Relaxed surfaces of Ba24RhN7F24 (Cm)

Miller indices refer to the conventional cell with roughly a = 15.3 Å, b = 16.3 Å, c = 10.7 Å, beta = 102.1°. A slab's termination, or an adsorbate's site, needn't be the most stable one. Unless it was free, the lattice is the bulk crystal's, which may come from another functional.

A (100) slab (48 Ba, 48 F, 14 N and 2 Rh atoms), relaxed in r2SCAN with the first 40 atoms held:
112
Lattice="10.6132 0 0 0 16.3584 0 0 0 29.9177" pbc="T T F"
N 6.691 6.145 12.436
N 6.691 10.213 12.436
N 6.775 2.095 12.465
N 6.775 14.263 12.465
Ba 9.452 2.051 12.908
Ba 9.438 6.14 12.889
Ba 9.438 10.218 12.889
Ba 9.452 14.307 12.908
F 3.609 8.179 13.712
F 3.665 4.072 13.829
F 3.665 12.286 13.829
F 3.585 0 13.886
Ba 6.253 0 14.148
Ba 6.334 4.083 14.241
Ba 6.231 8.179 14.226
Ba 6.334 12.275 14.241
F 8.826 0 14.549
F 8.894 4.096 14.532
F 8.81 8.179 14.521
F 8.894 12.262 14.532
F 0.157 2.023 15.371
F 0.112 6.132 15.369
F 0.112 10.227 15.369
F 0.157 14.335 15.371
Ba 2.704 5.942 15.547
Ba 2.704 10.416 15.547
Ba 2.732 1.985 15.645
Ba 2.732 14.373 15.645
F 5.404 2.028 16.028
F 5.413 6.072 16.006
F 5.413 10.286 16.006
F 5.404 14.331 16.028
Ba 10.159 0 16.998
Ba 10.168 4.069 16.994
Ba 10.001 8.179 16.953
Ba 10.168 12.289 16.994
N 2.335 0 17.412
N 2.304 4.075 17.394
N 2.304 12.283 17.394
Rh 2.541 8.179 17.498
Ba 4.239 2.317 8.087
Ba 4.239 14.042 8.087
F 1.59 2.104 8.19
F 1.588 6.161 8.229
Ba 4.212 6.192 8.232
F 1.588 10.197 8.229
Ba 4.212 10.167 8.232
F 1.59 14.255 8.19
F 6.718 2.125 8.717
F 6.718 14.233 8.717
F 6.697 6.149 8.757
F 6.697 10.21 8.757
Ba 1.078 0 9.645
Ba 1.201 4.11 9.759
Ba 1.214 8.179 9.792
Ba 1.201 12.248 9.759
Rh 4.049 0 9.902
N 3.907 4.131 9.874
N 3.909 8.179 9.875
N 3.907 12.228 9.874
Ba 7.015 0 10.364
Ba 6.987 4.098 10.438
Ba 6.983 8.179 10.432
Ba 6.987 12.26 10.438
F 9.541 0 11.177
F 9.533 4.111 11.184
F 9.526 8.179 11.181
F 9.533 12.248 11.184
F 1.203 2.044 11.424
F 1.203 14.315 11.424
F 1.227 6.132 11.514
F 1.227 10.227 11.514
Ba 3.937 2.162 11.851
Ba 3.974 6.158 11.854
Ba 3.974 10.2 11.854
Ba 3.937 14.196 11.851
Ba 5.113 0 17.999
Ba 5.078 4.119 18.025
Ba 5.211 8.179 18.014
Ba 5.078 12.239 18.025
F 7.813 0 18.381
F 7.795 4.093 18.397
F 7.795 12.266 18.397
F 7.841 8.179 18.476
F 10.126 2.034 18.709
F 10.097 6.119 18.695
F 10.097 10.239 18.695
F 10.126 14.325 18.709
Ba 2.081 2.022 19.436
Ba 2.081 14.336 19.436
Ba 2.046 6.041 19.536
Ba 2.046 10.317 19.536
N 5.139 2.032 19.975
N 5.164 6.077 20.035
N 5.164 10.282 20.035
N 5.139 14.327 19.975
Ba 7.815 2.04 20.118
Ba 7.815 14.319 20.118
Ba 7.831 6.107 20.192
Ba 7.831 10.251 20.192
F 2.331 0 21.103
F 2.342 4.014 21.166
F 2.281 8.179 21.165
F 2.342 12.344 21.166
Ba 4.825 0 21.628
Ba 4.789 8.179 21.606
F 7.443 0 21.655
F 7.468 4.048 21.7
Ba 4.846 4.052 21.664
F 7.417 8.179 21.68
Ba 4.846 12.306 21.664
F 7.468 12.31 21.7

A (20-1) slab (48 Ba, 48 F, 14 N and 2 Rh atoms), relaxed in r2SCAN with the first 40 atoms held:
112
Lattice="14.2927 0 0 4.9315 13.415 0 0 0 28.8561" pbc="T T F"
Ba 5.11 1.079 12.398
Ba 2.776 4.424 12.398
Ba 14.748 7.79 12.393
Ba 12.4 11.154 12.393
Ba 13.054 4.142 12.531
Ba 8.392 10.823 12.531
Ba 1.12 0.781 12.553
Ba 10.754 7.504 12.565
Ba 11.397 0.401 12.764
Ba 9.064 3.597 12.822
Ba 6.504 7.266 12.822
Ba 4.308 10.559 12.764
F 3.072 2.143 13.771
F 15.028 5.474 13.765
F 12.712 8.871 13.76
F 10.323 12.216 13.765
F 13.262 1.753 14.171
F 10.942 5.066 14.193
F 8.53 8.522 14.193
F 6.222 11.843 14.171
F 17.085 11.922 14.663
F 9.844 1.861 14.758
F 7.397 5.162 14.812
F 5.143 8.598 14.758
F 5.722 1.511 15.112
F 3.392 4.849 15.112
F 15.304 8.159 15.125
F 12.938 11.549 15.125
Ba 11.739 3.198 16.141
Ba 9.323 6.506 16.087
Ba 7.052 9.915 16.141
Ba 18.908 13.195 16.161
Ba 17.367 9.441 16.335
Ba 14.854 13.043 16.335
Ba 7.658 2.901 16.401
Ba 5.366 6.187 16.401
Ba 13.13 9.163 16.387
Ba 3.641 2.541 16.454
Ba 15.609 5.881 16.462
Ba 10.905 12.621 16.462
F 10.312 7.196 8.226
F 0.701 0.489 8.28
F 12.741 3.825 8.255
F 7.986 10.639 8.255
F 10.756 0.008 8.577
F 8.369 3.354 8.567
F 6.035 6.698 8.567
F 3.719 10.093 8.577
Ba 10.539 4.74 9.302
Ba 8.085 8.257 9.302
Ba 12.827 1.447 9.417
Ba 2.555 1.783 9.399
Ba 14.565 5.153 9.408
Ba 12.14 8.472 9.423
Ba 5.784 11.54 9.417
Ba 9.862 11.893 9.408
Ba 6.414 4.476 9.79
Ba 8.894 1.199 9.873
Ba 4.194 7.934 9.873
Ba 16.148 11.268 9.88
F 4.378 3.055 10.738
F 13.999 9.769 10.731
F 16.372 6.427 10.766
F 11.682 13.149 10.766
N 15.171 3.087 10.973
N 12.893 6.438 10.958
N 10.491 9.88 10.958
N 8.132 13.174 10.973
N 10.793 2.508 11.14
N 6.078 9.265 11.14
N 18.065 12.606 11.16
Rh 8.657 6.041 11.283
F 7.162 2.516 11.457
F 4.832 5.854 11.457
F 16.795 9.237 11.506
F 14.465 12.576 11.506
F 1.569 1.095 17.32
F 11.159 7.787 17.341
F 13.568 4.467 17.382
F 8.874 11.193 17.382
N 12.245 1.121 17.743
N 9.902 4.433 17.711
N 7.577 7.764 17.711
N 5.277 11.107 17.743
N 7.869 0.563 17.936
N 5.554 3.876 17.939
N 3.244 7.192 17.936
Rh 15.288 10.669 18.005
F 4.359 0.577 18.113
F 2.046 3.892 18.113
F 13.985 7.238 18.087
F 11.619 10.629 18.087
Ba 14.174 2.393 18.988
Ba 11.833 5.766 18.974
Ba 9.494 9.117 18.974
Ba 7.137 12.478 18.988
Ba 6.149 1.865 19.491
Ba 10.255 2.174 19.489
Ba 3.872 5.128 19.491
Ba 7.929 5.533 19.499
Ba 5.579 8.875 19.489
Ba 15.883 8.284 19.595
Ba 13.256 12.049 19.595
Ba 17.478 12.197 19.572
F 0.36 0.251 20.308
F 12.327 3.625 20.281
F 9.994 6.974 20.287
F 7.656 10.319 20.281
F 8.036 3.136 20.581
F 5.716 6.461 20.581
F 17.682 9.746 20.636
F 15.249 13.234 20.636

A (001) slab (24 Ba, 24 F, 7 N and 1 Rh atoms), relaxed in r2SCAN with the first 24 atoms held:
56
Lattice="11.1882 0 0 -0.7708 11.1616 0 0 0 23.7695" pbc="T T F"
F 8.381 0.081 10.654
F 5.44 2.857 10.65
F 2.476 5.624 10.65
F -0.497 8.367 10.654
Ba 8.33 2.907 10.949
Ba 2.326 8.51 10.949
Ba 0.111 0.119 10.999
Ba 5.318 5.698 10.969
Ba 2.583 2.768 11.092
Ba 7.847 8.408 11.087
Ba 5.619 0.036 11.19
Ba -0.351 5.608 11.19
N 8.074 5.67 11.166
N 5.101 8.446 11.166
N 2.918 0.056 11.254
N -0.146 2.915 11.254
F 8.31 2.941 13.631
F 5.335 5.716 13.643
F 2.362 8.493 13.631
F 0.144 0.155 13.668
F 2.488 2.665 13.692
F 7.68 8.228 13.671
F 10.66 5.438 13.755
F 4.69 11.009 13.755
Rh 0.167 0.179 7.916
Ba 8.397 0.379 7.934
Ba -0.201 8.403 7.934
Ba 5.59 3.114 7.987
Ba 2.721 5.791 7.987
N 8.265 2.902 8.315
Ba 10.951 2.984 8.302
N 5.298 5.677 8.335
Ba 8.028 5.667 8.332
N 2.326 8.445 8.315
Ba 5.101 8.399 8.332
Ba 2.223 11.13 8.302
F 5.721 0.148 8.419
F 2.822 3.024 8.426
F -0.247 5.718 8.419
F 7.86 8.422 8.422
Ba 7.99 5.579 14.039
Ba 5.015 8.356 14.039
Ba 10.992 2.799 14.067
Ba 2.035 11.159 14.067
Ba 3.926 4.206 15.332
Ba 9.128 9.78 15.336
Ba 6.92 1.424 15.352
Ba 0.943 7.001 15.352
F 9.469 1.157 15.689
F 4.364 1.683 15.687
F 6.485 3.955 15.693
F 1.378 4.47 15.687
F 3.499 6.742 15.693
F 9.564 7.264 15.673
F 0.501 9.526 15.689
F 6.588 10.042 15.673
